Relaxed surfaces of Fe2TiLa2Ca2BiKO12 (P-1)

Miller indices refer to the conventional cell with roughly a = 5.5 Å, b = 5.5 Å, c = 19.1 Å, alpha = 99.6°, beta = 89.1°, gamma = 89.9°. A slab's termination, or an adsorbate's site, needn't be the most stable one. Unless it was free, the lattice is the bulk crystal's, which may come from another functional.

A (10-1) slab (8 Bi, 16 Ca, 16 Fe, 8 K, 16 La, 96 O and 8 Ti atoms, net moment 40 μB), relaxed in r2SCAN with the first 58 atoms held:
168
Lattice="11.0275 0 0 2.3316 19.7151 0 0 0 26.274" pbc="T T F"
Ca 2.541 6.28 11.525
Ca 8.055 6.28 11.525
O 1.197 0.074 11.733
O 6.711 0.074 11.733
Fe 5.111 15.895 11.661
Fe 10.624 15.895 11.661
O 5.653 6.486 11.807
O 11.167 6.486 11.807
Ti 5.489 4.69 11.915
Ti 11.003 4.69 11.915
O 3.953 0.174 12.078
O 9.467 0.174 12.078
O 5.441 2.599 12.177
O 10.955 2.599 12.177
Ca 2.547 14.27 12.261
Ca 8.061 14.27 12.261
La 2.918 2.698 12.587
La 8.431 2.698 12.587
O 4.947 14.094 12.629
O 10.46 14.094 12.629
O 3.519 16.581 12.734
O 9.033 16.581 12.734
Bi 5.35 11.931 12.769
Bi 10.863 11.931 12.769
O 1.897 12.119 12.761
O 7.411 12.119 12.761
Fe 5.517 0.813 13.137
Fe 11.031 0.813 13.137
O 6.294 16.721 13.085
O 11.807 16.721 13.085
O 1.558 4.621 13.189
O 7.072 4.621 13.189
O 4.333 4.76 13.54
O 9.847 4.76 13.54
O 5.955 9.223 13.513
O 11.468 9.223 13.513
Bi 2.502 9.41 13.505
Bi 8.016 9.41 13.505
O 2.905 7.248 13.645
O 8.419 7.248 13.645
La 4.934 18.643 13.687
La 10.448 18.643 13.687
Ca 5.305 7.071 14.013
Ca 10.819 7.071 14.013
O 2.411 18.743 14.097
O 7.924 18.743 14.097
O 1.567 1.452 14.196
O 7.081 1.452 14.196
Ti 2.363 16.652 14.359
Ti 7.877 16.652 14.359
O 4.323 1.553 14.541
O 9.837 1.553 14.541
O 2.199 14.856 14.467
O 7.712 14.856 14.467
Fe 2.741 5.447 14.613
Fe 8.255 5.447 14.613
Ca 5.311 15.061 14.749
Ca 10.825 15.061 14.749
O 8.413 16.721 7.904
O 11.505 14.839 8.125
O 5.987 15.326 8.165
Bi 2.4 7.661 8.277
Bi 7.946 7.654 8.282
Fe 7.823 18.41 8.331
O 5.93 7.42 8.378
O 11.415 7.401 8.386
O 9.915 3.218 8.527
O 4.428 3.26 8.507
O 2.886 5.625 8.638
O 2.255 16.786 8.599
La 10.725 17.04 8.555
La 4.555 17.199 8.574
O 8.411 5.612 8.657
Ca 10.78 5.345 8.775
Ca 5.262 5.379 8.779
O 2.889 13.356 8.854
O 8.062 13.488 8.943
Ti 7.635 15.218 8.972
Ti 2.058 14.925 9.073
O 9.285 19.245 9.075
O 6.542 19.416 9.131
O 3.639 19.332 9.177
Fe 2.888 3.823 9.436
Fe 8.403 3.804 9.442
O 11.944 19.488 9.431
Ca 10.306 13.532 9.504
Ca 5.042 13.6 9.453
La 11.076 1.721 9.852
La 5.519 1.83 9.887
O 9.414 15.54 10.122
O 2.661 2 10.231
K 2.454 11.105 10.168
K 7.887 11.058 10.206
O 3.868 15.436 10.212
O 8.081 1.952 10.252
O 6.583 4.238 10.321
O 1.075 4.264 10.34
O 2.646 8.221 10.259
O 8.164 8.224 10.265
Fe 2.705 0.028 10.387
Fe 8.219 0.009 10.459
K 5.317 8.794 10.615
K 10.842 8.801 10.62
O 10.631 11.65 10.731
O 5.192 11.679 10.725
O 12.165 15.094 10.685
O 6.796 15.407 10.683
O 5.202 17.711 10.778
O 10.782 17.702 10.823
O 3.858 4.481 10.947
O 9.359 4.466 10.962
La 2.224 17.893 11.085
La 7.654 17.845 11.28
La 11.226 3.496 14.994
La 5.628 3.449 15.188
O 3.994 16.861 15.327
O 9.521 16.876 15.311
O 2.65 3.63 15.496
O 8.098 3.64 15.451
O 2.66 9.663 15.549
O 8.249 9.692 15.543
O 1.056 5.935 15.591
O 6.715 6.247 15.589
K 2.535 12.548 15.659
K 8.037 12.541 15.654
Fe 8.328 1.618 15.815
Fe 2.815 1.598 15.887
O 6.777 17.078 15.934
O 5.206 13.121 16.015
O 10.716 13.117 16.009
O 12.297 17.104 15.953
O 5.191 19.341 16.043
O 10.798 19.39 16.022
O 3.984 5.906 16.062
K 5.398 10.237 16.106
K 10.992 10.284 16.068
O 9.465 5.802 16.152
La 2.333 19.512 16.387
La 7.804 19.621 16.422
O 6.936 1.854 16.843
Ca 2.81 7.742 16.821
Ca 8.573 7.809 16.77
Fe 4.964 17.519 16.838
Fe 10.477 17.537 16.832
O 1.31 1.926 17.143
O 4.213 2.009 17.097
O 9.594 2.096 17.198
Ti 5.794 6.416 17.201
Ti 11.245 6.123 17.302
O 10.818 7.854 17.331
O 4.963 7.985 17.42
Ca 2.59 15.963 17.495
Ca 8.099 15.997 17.499
O 4.966 15.717 17.636
O 10.469 15.73 17.617
La 3.297 4.142 17.7
La 8.154 4.302 17.719
O 5.597 4.556 17.675
O 8.964 18.124 17.747
O 3.424 18.081 17.767
Fe 11.057 2.931 17.943
O 1.922 13.922 17.896
O 7.464 13.941 17.887
Bi 5.452 13.681 17.997
Bi 10.934 13.688 17.992
O 1.865 6.016 18.109
O 7.374 6.503 18.149
O 10.467 4.62 18.37

A (100) slab (4 Bi, 8 Ca, 8 Fe, 4 K, 8 La, 48 O and 4 Ti atoms, net moment 20 μB), relaxed in r2SCAN with the first 36 atoms held:
84
Lattice="5.5137 0 0 2.3249 18.8391 0 0 0 26.3754" pbc="T T F"
O 2.905 6.081 11.312
O 5.15 16.933 11.429
Ca 5.305 5.809 11.616
La 5.683 2.06 11.716
Fe 2.741 4.081 11.738
O 5.955 8.015 11.738
Fe 2.764 0.09 11.781
Bi 2.502 8.197 11.782
Bi 5.35 10.823 11.78
O 1.897 11.005 11.825
Fe 5.111 14.939 11.824
La 2.169 16.959 11.846
Ca 2.547 13.211 11.946
O 2.702 2.087 12.133
O 4.947 12.939 12.25
O 1.137 4.317 12.881
O 3.519 15.298 13.046
O 3.529 18.657 12.982
O 3.926 4.329 13.33
O 6.285 18.657 13.34
O 6.294 15.333 13.422
O 2.69 7.985 13.818
O 5.448 2.118 14.114
O 2.199 13.156 14.228
Ti 5.496 4.199 14.446
Fe 5.524 0.136 14.536
La 2.924 2.099 14.535
Ca 2.548 5.835 14.516
K 5.36 8.461 14.459
La 4.934 17.011 14.537
K 2.498 10.65 14.613
Ca 5.311 13.275 14.556
Ti 2.363 14.911 14.626
O 5.66 5.954 14.844
O 2.411 16.992 14.959
O 5.169 11.125 15.254
O 3.667 0.015 8.053
O 3.676 4.065 8.054
O 6.023 15.106 8.185
O 2.728 13.378 8.45
O 5.686 2.067 8.584
La 2.67 2.034 8.868
Fe 5.288 0.138 9.015
Ti 5.226 3.995 8.992
O 5.686 5.743 9.096
Ca 2.494 5.913 9.113
K 5.32 8.397 9.068
K 2.407 10.746 9.085
Ca 4.912 13.299 9.067
Ti 2.099 14.912 9.097
La 4.945 16.997 9.056
O 2.429 16.93 9.154
O 2.593 8.143 9.395
O 5.164 11.144 9.749
O 1.516 0.28 10.152
O 1.559 3.713 10.172
O 3.862 14.892 10.289
O 4.34 0.32 10.647
O 4.37 3.733 10.604
O 6.72 14.615 10.711
O 1.609 0.403 15.631
O 1.579 3.751 15.56
O 3.999 14.823 15.627
O 4.331 3.86 16.038
O 4.313 0.357 16.14
O 6.754 14.92 16.18
O 2.92 6.079 16.947
Ca 5.323 5.812 17.091
Fe 2.532 4.034 17.206
O 5.994 8.023 17.193
O 5.214 17.03 17.156
Fe 2.587 0.224 17.258
Bi 2.486 8.19 17.264
O 1.968 10.979 17.256
Bi 5.402 10.971 17.303
Fe 4.894 15.004 17.303
La 2.262 17.035 17.34
La 5.537 2.13 17.368
Ca 2.265 13.291 17.432
O 2.938 2.147 17.593
O 5.398 13.119 17.596
O 0.959 0.124 18.233
O 0.959 4.173 18.165
O 3.316 15.135 18.266

A (1-10) slab (6 Bi, 12 Ca, 12 Fe, 6 K, 12 La, 72 O and 6 Ti atoms, net moment 30 μB), relaxed in r2SCAN with the first 44 atoms held:
126
Lattice="7.8 0 0 -2.0385 18.998 0 0 0 27.1496" pbc="T T F"
O 2.205 0.797 11.605
O 5.59 0.217 11.682
La 1.768 17.569 12.037
La 5.626 17.57 11.988
O 3.551 15.885 12.132
Ca 5.862 13.827 12.18
O 0.234 15.329 12.162
Ca 2.062 13.819 12.287
O 1.785 6.66 12.435
K 5.773 9.035 12.648
O -0.024 4.317 12.838
Bi 1.856 8.833 12.797
O 1.491 11.68 12.918
Ti 5.81 4.79 13.049
O 6.228 6.548 13.006
O 6.23 11.759 13.026
O 5.517 2.704 13.095
Fe 1.947 4.721 13.087
O 0.002 1.022 13.283
O 3.912 4.979 13.348
O -0.32 17.743 13.521
Fe 1.947 0.76 13.575
Fe 5.847 0.76 13.575
O 2.174 2.775 13.629
O 5.743 15.539 13.802
O 3.891 0.498 13.866
O 3.424 8.76 14.124
O 3.427 13.97 14.143
Ti 3.844 15.728 14.1
Fe -0.092 15.797 14.063
O 4.137 17.815 14.054
O 0.364 8.838 14.231
O 1.878 16.201 14.312
Bi -0.002 11.686 14.352
K 3.882 11.483 14.502
O 0.069 13.858 14.714
Ca -0.208 6.699 14.863
O 6.104 4.633 15.017
O 1.621 5.189 14.987
Ca 3.792 6.691 14.97
La 0.087 2.95 15.113
La 4.029 2.949 15.162
O 1.688 0.724 15.544
O 6.103 1.303 15.467
O -0.2 18.407 7.775
O -0.225 15.4 8.249
O 3.986 14.763 8.254
La 5.904 17.04 8.345
La 1.62 17.129 8.298
K 1.857 8.575 8.672
Ca 2.161 13.352 8.843
Ca 5.735 13.404 8.843
Bi 5.811 8.313 8.872
O 3.848 4.079 9.1
O 5.673 6.251 9.222
O 2.333 11.184 9.184
O 5.45 11.211 9.156
Ti 1.991 4.302 9.344
Fe 5.81 4.302 9.348
O 3.935 0.189 9.447
O 1.773 2.281 9.37
O 1.953 6.105 9.359
Fe 1.948 0.443 9.511
O -0.051 4.284 9.483
O 3.76 17.294 9.469
Fe 5.822 0.335 9.8
O 5.912 2.234 9.75
O 7.767 0.018 9.88
O 1.879 15.3 10.015
Fe 3.832 15.369 10.132
O -0.455 8.414 10.222
O 4.2 8.578 10.209
O -0.166 13.424 10.18
O 0.048 17.264 10.22
Ti -0.013 15.254 10.271
O 5.799 15.512 10.407
Bi 3.91 10.961 10.491
K -0.006 10.948 10.69
O 3.899 13.363 10.683
Ca 3.783 6.228 10.796
Ca -0.033 6.225 10.89
La 3.933 2.442 11.198
La 0.084 2.458 11.21
O 2.184 4.165 11.195
O 5.488 4.548 11.207
O 4.166 15.97 15.942
La 1.77 18.06 15.939
O -0.329 16.353 15.954
La 5.721 18.076 15.951
Ca 1.887 14.293 16.259
Ca 5.872 14.29 16.354
O 5.755 7.155 16.467
K 1.86 9.57 16.46
O 3.855 5.006 16.742
Bi 5.745 9.557 16.659
O 1.807 3.254 16.93
Ti 1.868 5.265 16.879
O 5.454 11.94 16.941
O 2.309 12.104 16.928
Fe 5.823 5.15 17.017
O 2.021 7.094 16.969
O -0.024 5.218 17.135
Fe 5.871 1.186 17.35
O 3.926 1.502 17.27
O 3.743 18.285 17.399
Fe 1.945 1.077 17.638
O -0.042 1.331 17.703
O 5.895 3.224 17.681
O 1.906 16.234 17.667
O -0.098 14.413 17.79
Ti -0.137 16.216 17.805
Fe 3.845 16.216 17.802
O 0.082 18.237 17.779
O 3.981 14.267 17.928
O -0.479 9.334 17.966
O 4.204 9.307 17.994
O 5.807 16.439 18.049
Ca 3.92 7.114 18.307
Ca -0.307 7.166 18.307
Bi 3.844 12.205 18.278
K -0.002 11.944 18.477
La 3.75 3.478 18.805
La 0.235 3.389 18.851
O 2.08 5.118 18.901
O 5.669 5.756 18.895
O 2.054 2.111 19.374
